Relaxed structures from a DFT study of C2 adsorbed on Si-terminated tetragonal WSi2(112)

They can include metastable forms and reference structures, such as a clean host or a free molecule. Learned potentials proposed many of the starting structures, and made any amorphous part.

A slab (C2Si60W24), relaxed in rev-vdW-DF2 with the first 48 atoms held:
86
Lattice="12.8777 0 0 -3.2607 9.6582 0 0 0 22.5" pbc="T T F"
Si 3.079 3.092 6
Si 9.518 3.092 6
Si -0.154 6.311 6
Si 6.285 6.311 6
Si 3.051 9.531 6
Si 9.49 9.531 6
Si 5.51 2.3 6.67
Si 11.949 2.3 6.67
Si 2.276 5.519 6.67
Si 8.715 5.519 6.67
Si -0.957 8.739 6.67
Si 5.482 8.739 6.67
W 1.479 1.485 7.322
W 7.918 1.485 7.322
W 4.685 4.705 7.322
W 11.124 4.705 7.322
W 1.451 7.924 7.322
W 7.89 7.924 7.322
Si 3.887 0.671 7.973
Si 10.326 0.671 7.973
Si 0.654 3.89 7.973
Si 7.093 3.89 7.973
Si 3.86 7.109 7.973
Si 10.299 7.109 7.973
Si 3.085 3.098 8.643
Si 9.524 3.098 8.643
Si -0.148 6.317 8.643
Si 6.29 6.317 8.643
Si 3.057 9.537 8.643
Si 9.496 9.537 8.643
W 5.493 2.283 9.294
W 11.932 2.283 9.294
W 2.26 5.503 9.294
W 8.699 5.503 9.294
W -0.973 8.722 9.294
W 5.465 8.722 9.294
Si 1.462 1.468 9.946
Si 7.901 1.468 9.946
Si 4.668 4.688 9.946
Si 11.107 4.688 9.946
Si 1.435 7.907 9.946
Si 7.874 7.907 9.946
Si 3.893 0.676 10.616
Si 10.332 0.676 10.616
Si 0.66 3.896 10.616
Si 7.099 3.896 10.616
Si 3.866 7.115 10.616
Si 10.304 7.115 10.616
W 3.068 3.098 11.279
W 9.512 3.085 11.31
W -0.151 6.317 11.281
W 6.278 6.311 11.281
W 3.059 9.528 11.286
W 9.502 9.529 11.27
Si 5.498 2.295 11.884
Si 11.919 2.319 11.933
Si 2.27 5.516 11.884
Si 8.715 5.521 11.903
Si -0.96 8.743 11.875
Si 5.499 8.717 11.876
Si 1.472 1.475 12.682
Si 7.874 1.511 12.65
Si 1.429 7.906 12.742
Si 7.865 7.904 12.727
Si 4.645 4.699 12.758
Si 11.08 4.68 12.833
W 10.396 0.643 13.136
W 3.905 0.717 13.187
W 0.659 3.925 13.208
W 7.101 3.909 13.171
W 3.907 7.146 13.229
W 10.329 7.175 13.169
Si 3 3.093 13.897
Si -0.194 6.305 13.904
Si 6.283 6.301 13.898
Si 9.501 9.523 13.889
Si 2.954 9.573 13.879
Si 9.405 3.357 14.059
Si 5.368 2.569 14.401
Si 2.238 5.668 14.373
Si 8.653 5.741 14.441
Si -0.874 8.752 14.381
Si 5.269 9.088 14.43
Si 12.133 2.154 14.536
C 10.235 1.925 14.999
C 9.608 0.691 15.128

A slab (C2Si60W24), relaxed in rev-vdW-DF2 with the first 48 atoms held:
86
Lattice="12.8777 0 0 -3.2607 9.6582 0 0 0 22.5" pbc="T T F"
Si 3.079 3.092 6
Si 9.518 3.092 6
Si -0.154 6.311 6
Si 6.285 6.311 6
Si 3.051 9.531 6
Si 9.49 9.531 6
Si 5.51 2.3 6.67
Si 11.949 2.3 6.67
Si 2.276 5.519 6.67
Si 8.715 5.519 6.67
Si -0.957 8.739 6.67
Si 5.482 8.739 6.67
W 1.479 1.485 7.322
W 7.918 1.485 7.322
W 4.685 4.705 7.322
W 11.124 4.705 7.322
W 1.451 7.924 7.322
W 7.89 7.924 7.322
Si 3.887 0.671 7.973
Si 10.326 0.671 7.973
Si 0.654 3.89 7.973
Si 7.093 3.89 7.973
Si 3.86 7.109 7.973
Si 10.299 7.109 7.973
Si 3.085 3.098 8.643
Si 9.524 3.098 8.643
Si -0.148 6.317 8.643
Si 6.29 6.317 8.643
Si 3.057 9.537 8.643
Si 9.496 9.537 8.643
W 5.493 2.283 9.294
W 11.932 2.283 9.294
W 2.26 5.503 9.294
W 8.699 5.503 9.294
W -0.973 8.722 9.294
W 5.465 8.722 9.294
Si 1.462 1.468 9.946
Si 7.901 1.468 9.946
Si 4.668 4.688 9.946
Si 11.107 4.688 9.946
Si 1.435 7.907 9.946
Si 7.874 7.907 9.946
Si 3.893 0.676 10.616
Si 10.332 0.676 10.616
Si 0.66 3.896 10.616
Si 7.099 3.896 10.616
Si 3.866 7.115 10.616
Si 10.304 7.115 10.616
W 3.074 3.087 11.274
W 9.521 3.096 11.304
W -0.151 6.308 11.283
W 6.276 6.303 11.256
W 3.047 9.526 11.27
W 9.492 9.522 11.317
Si 5.506 2.304 11.87
Si 11.954 2.282 11.903
Si 2.278 5.516 11.879
Si 8.699 5.532 11.871
Si -0.968 8.741 11.891
Si 5.474 8.74 11.876
Si 7.859 7.889 12.64
Si 7.905 1.442 12.749
Si 11.123 4.687 12.723
Si 1.456 7.89 12.745
Si 1.491 1.455 12.763
Si 4.67 4.67 12.771
W 3.941 0.718 13.17
W 10.359 0.699 13.185
W 0.683 3.927 13.188
W 7.125 3.925 13.186
W 3.9 7.14 13.179
W 10.329 7.117 13.171
Si 3.089 3.049 13.895
Si 9.542 2.995 13.912
Si 6.31 6.248 13.873
Si -0.166 6.259 13.916
Si 3.076 9.48 13.89
Si 9.464 9.531 14.082
Si -0.705 2.224 14.42
Si 5.744 2.205 14.358
Si 9.007 5.26 14.382
Si 2.464 5.458 14.377
Si -0.632 8.647 14.382
Si 5.785 8.581 14.374
C 9.465 8.073 15.213
C 9.379 6.789 15.286

A slab (C2Si60W24), relaxed in rev-vdW-DF2 with the first 48 atoms held:
86
Lattice="12.8777 0 0 -3.2607 9.6582 0 0 0 22.5" pbc="T T F"
Si 3.079 3.092 6
Si 9.518 3.092 6
Si -0.154 6.311 6
Si 6.285 6.311 6
Si 3.051 9.531 6
Si 9.49 9.531 6
Si 5.51 2.3 6.67
Si 11.949 2.3 6.67
Si 2.276 5.519 6.67
Si 8.715 5.519 6.67
Si -0.957 8.739 6.67
Si 5.482 8.739 6.67
W 1.479 1.485 7.322
W 7.918 1.485 7.322
W 4.685 4.705 7.322
W 11.124 4.705 7.322
W 1.451 7.924 7.322
W 7.89 7.924 7.322
Si 3.887 0.671 7.973
Si 10.326 0.671 7.973
Si 0.654 3.89 7.973
Si 7.093 3.89 7.973
Si 3.86 7.109 7.973
Si 10.299 7.109 7.973
Si 3.085 3.098 8.643
Si 9.524 3.098 8.643
Si -0.148 6.317 8.643
Si 6.29 6.317 8.643
Si 3.057 9.537 8.643
Si 9.496 9.537 8.643
W 5.493 2.283 9.294
W 11.932 2.283 9.294
W 2.26 5.503 9.294
W 8.699 5.503 9.294
W -0.973 8.722 9.294
W 5.465 8.722 9.294
Si 1.462 1.468 9.946
Si 7.901 1.468 9.946
Si 4.668 4.688 9.946
Si 11.107 4.688 9.946
Si 1.435 7.907 9.946
Si 7.874 7.907 9.946
Si 3.893 0.676 10.616
Si 10.332 0.676 10.616
Si 0.66 3.896 10.616
Si 7.099 3.896 10.616
Si 3.866 7.115 10.616
Si 10.304 7.115 10.616
W 3.076 3.083 11.253
W 9.512 3.09 11.275
W -0.158 6.324 11.293
W 6.285 6.297 11.278
W 3.058 9.53 11.261
W 9.484 9.524 11.283
Si 5.497 2.288 11.929
Si 11.947 2.297 11.879
Si 2.268 5.522 11.88
Si 8.697 5.505 11.89
Si 5.479 8.728 11.875
Si -0.977 8.75 11.876
Si 7.939 1.487 12.663
Si 4.68 4.662 12.73
Si 1.452 1.452 12.804
Si 11.094 4.666 12.761
Si 1.455 7.903 12.762
Si 7.881 7.88 12.752
W 3.9 0.715 13.196
W 10.349 0.701 13.178
W 0.676 3.932 13.175
W 7.114 3.895 13.228
W 3.898 7.13 13.177
W 10.316 7.143 13.206
Si 3.077 3.07 13.83
Si 3.132 9.457 13.824
Si 9.514 3.033 13.901
Si -0.137 6.236 13.893
Si 6.277 6.226 13.9
Si 9.487 9.501 13.903
Si -0.758 2.244 14.386
Si 2.547 5.386 14.389
Si 8.921 5.416 14.376
Si -0.703 8.511 14.416
Si 5.775 8.577 14.377
Si 5.716 1.969 14.602
C 3.466 0.026 15.48
C 4.398 0.908 15.497

A slab (C2Si60W24), relaxed in rev-vdW-DF2 with the first 48 atoms held:
86
Lattice="12.8777 0 0 -3.2607 9.6582 0 0 0 22.5" pbc="T T F"
Si 3.079 3.092 6
Si 9.518 3.092 6
Si -0.154 6.311 6
Si 6.285 6.311 6
Si 3.051 9.531 6
Si 9.49 9.531 6
Si 5.51 2.3 6.67
Si 11.949 2.3 6.67
Si 2.276 5.519 6.67
Si 8.715 5.519 6.67
Si -0.957 8.739 6.67
Si 5.482 8.739 6.67
W 1.479 1.485 7.322
W 7.918 1.485 7.322
W 4.685 4.705 7.322
W 11.124 4.705 7.322
W 1.451 7.924 7.322
W 7.89 7.924 7.322
Si 3.887 0.671 7.973
Si 10.326 0.671 7.973
Si 0.654 3.89 7.973
Si 7.093 3.89 7.973
Si 3.86 7.109 7.973
Si 10.299 7.109 7.973
Si 3.085 3.098 8.643
Si 9.524 3.098 8.643
Si -0.148 6.317 8.643
Si 6.29 6.317 8.643
Si 3.057 9.537 8.643
Si 9.496 9.537 8.643
W 5.493 2.283 9.294
W 11.932 2.283 9.294
W 2.26 5.503 9.294
W 8.699 5.503 9.294
W -0.973 8.722 9.294
W 5.465 8.722 9.294
Si 1.462 1.468 9.946
Si 7.901 1.468 9.946
Si 4.668 4.688 9.946
Si 11.107 4.688 9.946
Si 1.435 7.907 9.946
Si 7.874 7.907 9.946
Si 3.893 0.676 10.616
Si 10.332 0.676 10.616
Si 0.66 3.896 10.616
Si 7.099 3.896 10.616
Si 3.866 7.115 10.616
Si 10.304 7.115 10.616
W 3.07 3.119 11.263
W 9.508 3.088 11.264
W -0.154 6.312 11.294
W 6.292 6.297 11.261
W 3.059 9.522 11.338
W 9.48 9.523 11.272
Si 5.522 2.297 11.885
Si 11.937 2.296 11.882
Si 2.251 5.528 11.915
Si 8.709 5.54 11.885
Si -0.989 8.747 11.91
Si 5.5 8.689 11.898
Si 1.385 7.964 12.542
Si 1.426 1.436 12.722
Si 7.925 1.513 12.674
Si 11.078 4.638 12.711
Si 4.677 4.677 12.699
Si 7.861 7.889 12.846
W 3.874 0.8 13.101
W 10.343 0.702 13.18
W 0.684 3.906 13.19
W 7.122 3.919 13.177
W 3.871 7.085 13.228
W 10.376 7.141 13.231
Si 3.03 2.985 13.882
Si 9.529 3.056 13.89
Si 6.28 6.314 13.893
Si 9.476 9.478 13.899
Si -0.273 6.105 13.979
Si 2.899 9.522 14.124
Si -0.686 2.168 14.396
Si 5.467 2.474 14.386
Si 2.624 5.25 14.441
Si 8.896 5.449 14.387
Si -0.635 8.725 14.444
Si 5.295 9.051 14.367
C 2.168 7.715 14.474
C 0.826 7.469 14.667

A slab (C2Si60W24), relaxed in rev-vdW-DF2 with the first 48 atoms held:
86
Lattice="12.8777 0 0 -3.2607 9.6582 0 0 0 22.5" pbc="T T F"
Si 3.079 3.092 6
Si 9.518 3.092 6
Si -0.154 6.311 6
Si 6.285 6.311 6
Si 3.051 9.531 6
Si 9.49 9.531 6
Si 5.51 2.3 6.67
Si 11.949 2.3 6.67
Si 2.276 5.519 6.67
Si 8.715 5.519 6.67
Si -0.957 8.739 6.67
Si 5.482 8.739 6.67
W 1.479 1.485 7.322
W 7.918 1.485 7.322
W 4.685 4.705 7.322
W 11.124 4.705 7.322
W 1.451 7.924 7.322
W 7.89 7.924 7.322
Si 3.887 0.671 7.973
Si 10.326 0.671 7.973
Si 0.654 3.89 7.973
Si 7.093 3.89 7.973
Si 3.86 7.109 7.973
Si 10.299 7.109 7.973
Si 3.085 3.098 8.643
Si 9.524 3.098 8.643
Si -0.148 6.317 8.643
Si 6.29 6.317 8.643
Si 3.057 9.537 8.643
Si 9.496 9.537 8.643
W 5.493 2.283 9.294
W 11.932 2.283 9.294
W 2.26 5.503 9.294
W 8.699 5.503 9.294
W -0.973 8.722 9.294
W 5.465 8.722 9.294
Si 1.462 1.468 9.946
Si 7.901 1.468 9.946
Si 4.668 4.688 9.946
Si 11.107 4.688 9.946
Si 1.435 7.907 9.946
Si 7.874 7.907 9.946
Si 3.893 0.676 10.616
Si 10.332 0.676 10.616
Si 0.66 3.896 10.616
Si 7.099 3.896 10.616
Si 3.866 7.115 10.616
Si 10.304 7.115 10.616
W 3.085 3.1 11.285
W 9.509 3.089 11.268
W -0.157 6.304 11.284
W 6.273 6.308 11.287
W 3.055 9.538 11.261
W 9.494 9.515 11.272
Si 5.522 2.312 11.88
Si 11.937 2.278 11.875
Si 2.242 5.514 11.897
Si 8.705 5.534 11.885
Si -0.97 8.725 11.894
Si 5.474 8.732 11.893
Si 11.1 4.635 12.638
Si 1.434 7.941 12.597
Si 1.449 1.404 12.731
Si 7.915 1.482 12.757
Si 4.66 4.685 12.76
Si 7.882 7.89 12.787
W 3.943 0.722 13.149
W 10.357 0.699 13.176
W 0.676 3.865 13.158
W 7.11 3.946 13.186
W 10.385 7.134 13.243
W 3.813 7.203 13.252
Si 3.045 2.929 13.889
Si 9.532 3.031 13.893
Si 6.277 6.298 13.914
Si 9.498 9.448 13.911
Si 3.08 9.582 13.872
Si -0.367 5.946 14.152
Si -0.649 2.123 14.375
Si 5.691 2.259 14.389
Si 2.548 5.171 14.377
Si 8.999 5.369 14.372
Si -0.45 8.562 14.418
Si 5.654 8.718 14.412
C 2.175 7.003 14.683
C 0.828 7.209 14.876
